Relaxed surfaces of Zn3LiSe4 (I-42m)

Miller indices refer to the conventional cell with roughly a = 5.6 Å, c = 11.2 Å. A slab's termination, or an adsorbate's site, needn't be the most stable one. Unless it was free, the lattice is the bulk crystal's, which may come from another functional.

A (114) slab (10 Li, 40 Se and 30 Zn atoms), relaxed in r2SCAN+rVV10 with the first 32 atoms held:
80
Lattice="10.537 0 0 4.5158 14.7488 0 0 0 24.4112" pbc="T T F"
Se 3.737 1.526 10.483
Li 6.021 2.458 10.479
Se 2.27 5.229 10.454
Zn 4.516 6.145 10.479
Se 11.263 8.9 10.483
Li 3.01 9.832 10.479
Se 9.797 12.603 10.454
Zn 12.042 13.52 10.479
Se 7.543 0.901 11.639
Zn 9.784 1.844 11.629
Se 6.018 4.635 11.639
Zn 8.279 5.531 11.629
Se 4.532 8.275 11.639
Zn 6.774 9.218 11.629
Se 13.545 12.01 11.639
Zn 5.268 12.905 11.629
Se 0.765 0.312 12.753
Zn 3.01 1.229 12.778
Se 9.758 3.984 12.783
Li 1.505 4.916 12.778
Se 8.291 7.687 12.753
Zn 10.537 8.603 12.778
Se 6.748 11.358 12.783
Li 9.032 12.291 12.778
Zn 6.774 0.614 13.928
Se 3.027 3.359 13.939
Zn 5.268 4.302 13.928
Se 12.039 7.093 13.939
Zn 3.763 7.989 13.928
Se 10.553 10.734 13.939
Zn 12.795 11.676 13.928
Se 9.029 14.468 13.939
Se 3.994 0.325 6.988
Se 3.079 2.561 6.988
Se 11.516 7.703 6.993
Se 10.604 9.94 6.996
Zn 6.263 0.545 7.64
Zn 4.85 3.993 7.642
Zn 3.249 7.916 7.638
Zn 12.378 11.372 7.642
Se 6.873 2.808 7.888
Se 3.859 10.179 7.898
Se 4.976 6.334 7.982
Se 12.506 13.71 7.983
Li 7.264 7.258 8.157
Li 14.793 14.634 8.177
Zn 8.91 3.637 8.814
Zn 5.901 11.003 8.817
Se 10.52 2.049 9.275
Se 8.951 5.899 9.28
Se 7.51 9.412 9.28
Se 5.949 13.265 9.29
Zn 2.198 3.014 9.432
Zn 11.21 6.755 9.43
Zn 9.721 10.393 9.433
Zn 8.207 14.139 9.426
Zn 5.914 10.288 14.674
Zn 8.764 3.508 14.822
Se 5.523 6.543 14.967
Li 10.633 0.524 15.101
Li 7.958 7.211 15.132
Se 12.968 13.89 15.07
Se 6.611 2.699 15.279
Se 3.628 10.076 15.302
Li 4.37 1.794 15.371
Li 11.733 9.111 15.497
Zn 11.405 6.005 15.956
Zn 9.352 10.754 16.039
Zn 8.182 13.91 16.125
Zn 2.105 3.197 16.284
Zn 11.366 13.347 16.536
Zn 4.126 5.941 16.592
Se 10.245 2.772 16.727
Se 9.347 5.076 16.714
Se 7.187 9.732 16.701
Se 9.23 8.396 16.956
Se 6.04 14.425 17.024
Se 3.147 1.382 17.575
Se 9.561 12.565 17.636
Se 2.336 5.267 17.737

A (001) slab (3 Li, 12 Se and 9 Zn atoms), relaxed in r2SCAN+rVV10 with the first 8 atoms held:
24
Lattice="5.6323 0 0 0 5.6323 0 0 0 29.5357" pbc="T T F"
Li 0 0 12.662
Zn 2.816 2.816 12.662
Se 4.206 1.426 14.083
Se 1.426 4.206 14.083
Zn 2.816 0 15.478
Zn 0 2.816 15.478
Se 1.39 1.39 16.873
Se 4.242 4.242 16.873
Se 4.201 1.432 8.039
Se 1.432 4.201 8.039
Zn 0 0 9.261
Zn 2.816 0 9.507
Zn 0 2.816 9.507
Li 2.816 2.816 9.514
Se 1.396 1.396 11.016
Se 4.237 4.237 11.016
Zn 0 0 18.266
Li 2.816 2.816 18.409
Se 4.322 1.31 19.822
Se 1.31 4.322 19.822
Zn 2.816 0 21.191
Zn 0 2.816 21.191
Se 1.97 1.97 22.605
Se 3.662 3.662 22.605

A (116) slab (7 Li, 28 Se and 21 Zn atoms), relaxed in r2SCAN+rVV10 with the first 24 atoms held:
56
Lattice="7.9653 0 0 0 13.2089 0 0 0 26.3602" pbc="T T F"
Zn 1.991 1.801 10.839
Zn 5.974 1.801 10.839
Zn 0 8.406 10.839
Li 3.983 8.406 10.839
Se 0 2.373 12.112
Se 3.983 2.419 12.09
Se 1.966 9.011 12.125
Se 5.999 9.011 12.125
Li 0 4.803 12.537
Zn 3.983 4.803 12.537
Zn 1.991 11.408 12.537
Zn 5.974 11.408 12.537
Se 2.017 5.409 13.823
Se 5.949 5.409 13.823
Se 0 12.025 13.789
Se 3.983 11.979 13.81
Zn 0 1.201 14.236
Li 3.983 1.201 14.236
Zn 1.991 7.805 14.236
Zn 5.974 7.805 14.236
Se 1.966 1.807 15.521
Se 5.999 1.807 15.521
Se 0 8.377 15.508
Se 3.983 8.423 15.487
Se 2.776 6.269 7.004
Se 5.19 6.269 7.004
Zn 2.108 8.334 7.994
Zn 5.858 8.334 7.994
Se 0 9.33 8.454
Se 3.983 9.695 8.492
Se 1.211 2.894 8.657
Se 6.755 2.894 8.657
Li 0 11.755 9.078
Zn 1.976 5.177 9.237
Zn 5.989 5.177 9.237
Zn 3.983 11.751 9.731
Se 0 6.051 10.326
Se 3.983 5.878 10.427
Se 1.918 12.599 10.366
Se 6.047 12.599 10.366
Zn 0 6.051 15.511
Zn 3.983 10.738 15.735
Zn 2.019 4.182 15.958
Zn 5.947 4.182 15.958
Li 0 11.301 16.276
Li 0 2.102 17.138
Se 3.983 5.118 17.195
Se 0 4.662 17.418
Zn 2.208 0.438 17.619
Zn 5.757 0.438 17.619
Li 3.983 7.606 17.748
Se 2.758 11.238 17.803
Se 5.208 11.238 17.803
Zn 3.983 3.227 18.401
Se 0 13.056 18.429
Se 3.983 1.167 19.213
